Relaxed structures: Fm-3m CoSi2(111) on Fm-3m ZrO2(111)

7 cells of CoSi2(111) on 7 of ZrO2(111), with [3-2-1] along [2-31]; the film is strained by −4.3% and −4.3% in the plane and +3.9% along its normal. The learned potential PET-MAD placed the film on the substrate, for up to three pairs of terminations. DFT then relaxed up to 6 Å on each side of the interface, with the rest of the substrate held and the rest of the film rigid, and the same atoms of each slab alone.

The interface (28 Co, 98 O, 56 Si and 49 Zr atoms), relaxed in r2SCAN+rVV10:
231
Lattice="-1.7963 9.3339 0 -7.1852 -6.2226 0 0 0 46.08" pbc="T T F"
O -7.182 -4.148 6.945
O -5.386 -1.037 6.945
O -1.793 -1.037 6.945
O -7.182 2.074 6.945
O -3.59 2.074 6.945
O -5.386 5.186 6.945
O -1.793 5.186 6.945
Zr -5.391 -3.12 7.74
Zr -7.187 -0.008 7.74
Zr -3.594 -0.008 7.74
Zr -5.391 3.103 7.74
Zr -1.798 3.103 7.74
Zr -3.594 6.214 7.74
Zr -1.798 9.326 7.74
O -7.183 -2.076 8.48
O -3.591 -2.076 8.48
O -5.387 1.035 8.48
O -1.794 1.035 8.48
O -7.183 4.146 8.48
O -3.591 4.146 8.48
O -1.794 7.258 8.48
O -5.388 -3.113 9.887
O -7.184 -0.002 9.887
O -3.592 -0.002 9.887
O -5.388 3.109 9.887
O -1.796 3.109 9.887
O -3.592 6.221 9.887
O -1.796 9.332 9.887
Zr -7.19 -2.076 10.633
Zr -3.597 -2.076 10.633
Zr -5.393 1.035 10.633
Zr -1.801 1.035 10.633
Zr -7.19 4.146 10.633
Zr -3.597 4.146 10.633
Zr -1.801 7.257 10.633
O -7.184 -4.15 11.362
O -5.388 -1.039 11.362
O -1.796 -1.039 11.362
O -7.184 2.073 11.362
O -3.592 2.072 11.362
O -5.388 5.184 11.362
O -1.796 5.184 11.362
O -7.185 -2.074 12.832
O -3.593 -2.074 12.832
O -5.389 1.037 12.832
O -1.796 1.037 12.832
O -7.185 4.148 12.832
O -3.593 4.148 12.832
O -1.796 7.26 12.832
Zr -7.185 -4.148 13.565
Zr -5.389 -1.037 13.565
Zr -1.796 -1.037 13.565
Zr -7.185 2.074 13.565
Zr -3.593 2.074 13.565
Zr -5.389 5.186 13.565
Zr -1.796 5.186 13.565
O -5.389 -3.111 14.298
O -7.185 0 14.298
O -3.593 0 14.298
O 0 0 14.298
O -5.389 3.111 14.298
O -1.796 3.111 14.298
O -3.593 6.223 14.298
O -7.185 -4.148 15.765
O -5.389 -1.037 15.765
O -1.796 -1.037 15.765
O -7.185 2.074 15.765
O -3.593 2.074 15.765
O -5.389 5.186 15.765
O -1.796 5.186 15.765
Zr -5.389 -3.111 16.498
Zr -7.185 0 16.498
Zr -3.593 0 16.498
Zr 0 0 16.498
Zr -5.389 3.111 16.498
Zr -1.796 3.111 16.498
Zr -3.593 6.223 16.498
O -7.185 -2.074 17.232
O -3.593 -2.074 17.232
O -5.389 1.037 17.232
O -1.796 1.037 17.232
O -7.185 4.148 17.232
O -3.593 4.148 17.232
O -1.796 7.26 17.232
O -5.389 -3.111 18.698
O -7.185 0 18.698
O -3.593 0 18.698
O 0 0 18.698
O -5.389 3.111 18.698
O -1.796 3.111 18.698
O -3.593 6.223 18.698
Zr -7.185 -2.074 19.432
Zr -3.593 -2.074 19.432
Zr -5.389 1.037 19.432
Zr -1.796 1.037 19.432
Zr -7.185 4.148 19.432
Zr -3.593 4.148 19.432
Zr -1.796 7.26 19.432
O -7.185 -4.148 20.165
O -5.389 -1.037 20.165
O -1.796 -1.037 20.165
O -7.185 2.074 20.165
O -3.593 2.074 20.165
O -5.389 5.186 20.165
O -1.796 5.186 20.165
O -7.19 -2.128 21.602
O -3.557 -2.083 21.614
O -3.682 4.07 21.646
O -7.176 4.192 21.592
O -1.827 7.3 21.644
O -1.847 1.024 21.68
O -5.31 1.105 21.653
Zr -7.161 -4.128 22.342
Zr -5.424 5.186 22.34
Zr -1.785 -1.059 22.358
Zr -5.403 -1.03 22.381
Zr -7.209 2.034 22.413
Zr -3.602 2.09 22.354
Zr -1.71 5.196 22.371
O -7.122 -0.004 22.838
O -3.547 6.141 23.025
O -7.122 -6.14 23.081
O -5.388 -3.051 23.093
O -1.836 3.131 23.113
O -3.611 -0.144 23.201
O -5.588 3.169 23.269
O -7.166 -3.998 24.528
O -1.629 -1.136 24.534
O -3.712 2.005 24.497
O -1.594 5.259 24.502
O -5.397 5.416 24.558
O -7.527 1.747 24.73
O -5.518 -1.023 24.781
Zr -3.535 6.166 25.111
Zr -7.171 -6.035 25.239
Zr -1.876 3.084 25.249
Zr -5.374 -3.13 25.316
Zr -3.52 0.036 25.277
Zr -5.363 3.203 25.375
Zr -7.255 -0.038 25.734
O -7.172 4.142 25.706
O -3.583 4.156 25.7
O -1.807 1.044 25.76
O -3.368 -1.967 26.208
O -5.348 1.159 26.22
O -7.33 -2.219 26.292
O -2.11 6.511 26.591
Si -6.73 -2.197 27.922
Si -3.464 -1.63 27.903
Si -5.466 0.89 27.937
Si -8.825 3.169 28.212
Si -5.519 4.299 28.2
Si -2.215 6.072 28.233
Si -2.422 2.326 28.254
Co -4.873 -3.1 28.754
Co -7.181 -0.224 28.802
Co -3.54 0.389 28.829
Co -6.694 2.473 28.943
Co -3.372 4.238 28.941
Co -7.437 -4.014 29.008
Co -3.296 7.949 29.064
Si -4.413 6.085 29.615
Si -5.194 -0.984 29.682
Si -4.532 2.439 29.698
Si -1.267 4.121 29.709
Si -8.337 1.345 29.846
Si -7.406 4.451 29.816
Si -1.619 0.633 29.868
Si -4.589 -2.933 31.07
Si -7.183 -0.541 31.136
Si -3.831 0.557 31.143
Si -3.375 4.243 31.207
Si -0.462 2.125 31.329
Si -6.65 2.73 31.297
Si -2.996 7.807 31.363
Co -4.336 6.156 31.995
Co -5.601 -4.61 32.105
Co -5.168 -0.999 32.05
Co -1.818 0.481 32.131
Co -8.085 1.238 32.124
Co -4.566 2.496 32.052
Co -1.268 4.056 32.062
Si -6.417 -2.626 32.994
Si -3.128 -1.201 33.002
Si -5.962 0.933 32.979
Si -2.541 2.386 33.018
Si -8.761 3.188 33.018
Si -5.381 4.426 33.008
Si -2.208 5.869 32.977
Si -5.687 -4.512 34.442
Si -5.173 -0.956 34.442
Si -1.837 0.377 34.442
Si -7.996 1.266 34.442
Si -4.66 2.6 34.442
Si -1.324 3.933 34.442
Si -4.147 6.155 34.442
Co -6.458 -2.586 35.309
Co -3.122 -1.252 35.309
Co -5.945 0.97 35.309
Co -2.609 2.304 35.309
Co -8.768 3.193 35.309
Co -5.432 4.526 35.309
Co -2.096 5.859 35.309
Si -4.404 -2.881 36.169
Si -7.227 -0.659 36.169
Si -3.891 0.674 36.169
Si -0.555 2.008 36.169
Si -6.714 2.897 36.169
Si -3.378 4.23 36.169
Si -2.865 7.786 36.169
Si -6.459 -2.586 37.611
Si -3.123 -1.253 37.611
Si -5.946 0.969 37.611
Si -2.61 2.303 37.611
Si -8.768 3.192 37.611
Si -5.432 4.525 37.611
Si -2.096 5.859 37.611
Co -4.406 -2.883 38.494
Co -7.229 -0.661 38.494
Co -3.893 0.672 38.494
Co -0.557 2.006 38.494
Co -6.716 2.895 38.494
Co -3.38 4.228 38.494
Co -2.866 7.784 38.494
Si -5.69 -4.511 39.196
Si -5.177 -0.955 39.196
Si -1.841 0.378 39.196
Si -8 1.267 39.196
Si -4.664 2.6 39.196
Si -1.328 3.934 39.196
Si -4.151 6.156 39.196

The strained slab of Fm-3m CoSi2(111) alone (28 Co and 56 Si atoms), relaxed in r2SCAN+rVV10:
84
Lattice="-1.7963 9.3339 0 -7.1852 -6.2226 0 0 0 24" pbc="T T F"
Si -6.501 -2.609 6.365
Si -3.165 -1.276 6.365
Si -5.988 0.946 6.365
Si -2.652 2.28 6.365
Si -8.81 3.169 6.365
Si -5.474 4.502 6.365
Si -2.138 5.835 6.365
Co -4.439 -2.904 7.131
Co -7.261 -0.682 7.131
Co -3.925 0.651 7.131
Co -0.589 1.985 7.131
Co -6.748 2.874 7.131
Co -3.412 4.207 7.131
Co -2.899 7.763 7.131
Si -5.719 -4.532 8.038
Si -5.206 -0.976 8.038
Si -1.87 0.358 8.038
Si -8.028 1.246 8.038
Si -4.692 2.58 8.038
Si -1.356 3.913 8.038
Si -4.179 6.136 8.038
Si -4.442 -2.898 9.467
Si -7.264 -0.675 9.467
Si -3.928 0.658 9.467
Si -0.592 1.992 9.467
Si -6.751 2.881 9.467
Si -3.415 4.214 9.467
Si -2.902 7.77 9.467
Co -5.722 -4.525 10.358
Co -5.209 -0.969 10.358
Co -1.873 0.364 10.358
Co -8.032 1.253 10.358
Co -4.696 2.586 10.358
Co -1.36 3.92 10.358
Co -4.182 6.142 10.358
Si -6.488 -2.598 11.285
Si -3.152 -1.265 11.285
Si -5.975 0.958 11.285
Si -2.639 2.291 11.285
Si -8.798 3.18 11.285
Si -5.462 4.513 11.285
Si -2.126 5.847 11.285
Si -5.726 -4.521 12.717
Si -5.213 -0.965 12.717
Si -1.877 0.369 12.717
Si -8.035 1.257 12.717
Si -4.699 2.591 12.717
Si -1.363 3.924 12.717
Si -4.186 6.147 12.717
Co -6.497 -2.594 13.584
Co -3.162 -1.261 13.584
Co -5.984 0.961 13.584
Co -2.648 2.295 13.584
Co -8.807 3.184 13.584
Co -5.471 4.517 13.584
Co -2.135 5.851 13.584
Si -4.443 -2.89 14.444
Si -7.266 -0.668 14.444
Si -3.93 0.665 14.444
Si -0.594 1.999 14.444
Si -6.753 2.888 14.444
Si -3.417 4.221 14.444
Si -2.904 7.777 14.444
Si -6.498 -2.595 15.886
Si -3.162 -1.262 15.886
Si -5.985 0.961 15.886
Si -2.649 2.294 15.886
Si -8.807 3.183 15.886
Si -5.471 4.516 15.886
Si -2.135 5.85 15.886
Co -4.445 -2.892 16.769
Co -7.268 -0.67 16.769
Co -3.932 0.663 16.769
Co -0.596 1.997 16.769
Co -6.755 2.886 16.769
Co -3.419 4.219 16.769
Co -2.905 7.775 16.769
Si -5.729 -4.52 17.471
Si -5.216 -0.964 17.471
Si -1.88 0.369 17.471
Si -8.039 1.258 17.471
Si -4.703 2.592 17.471
Si -1.367 3.925 17.471
Si -4.19 6.147 17.471
